Relaxed crystal structures

YOF (Pnma), relaxed in r2SCAN:
{"group": "Pnma", "cell": {"a": 6.054, "b": 3.671, "c": 6.642}, "sites": [["Y", "4c", 0.2214, 0.25, 0.0987], ["O", "4c", 0.3507, 0.25, 0.4174], ["F", "4c", 0.0218, 0.75, 0.3405]]}

YOF (Pnma), relaxed in PBE0:
{"group": "Pnma", "cell": {"a": 6.089, "b": 3.684, "c": 6.596}, "sites": [["Y", "4c", 0.2193, 0.25, 0.0978], ["O", "4c", 0.3516, 0.25, 0.4171], ["F", "4c", 0.0251, 0.75, 0.3411]]}

HoOF (Pnma), relaxed in r2SCAN:
{"group": "Pnma", "cell": {"a": 5.99, "b": 3.642, "c": 6.592}, "sites": [["Ho", "4c", 0.222, 0.25, 0.0983], ["O", "4c", 0.3507, 0.25, 0.4175], ["F", "4c", 0.0218, 0.75, 0.3407]]}

ErOF (Pnma), relaxed in r2SCAN:
{"group": "Pnma", "cell": {"a": 5.962, "b": 3.624, "c": 6.55}, "sites": [["Er", "4c", 0.2218, 0.25, 0.0979], ["O", "4c", 0.3508, 0.25, 0.4171], ["F", "4c", 0.0219, 0.75, 0.3412]]}

ErOF (P21/c), relaxed in r2SCAN:
{"group": "P2_1/c", "cell": {"a": 5.52, "b": 5.425, "c": 5.521, "beta": 99.88}, "sites": [["Er", "4e", 0.1951, 0.026, 0.2869], ["O", "4e", 0.0377, 0.7476, 0.5102], ["F", "4e", 0.4461, 0.1838, 0.6456]]}
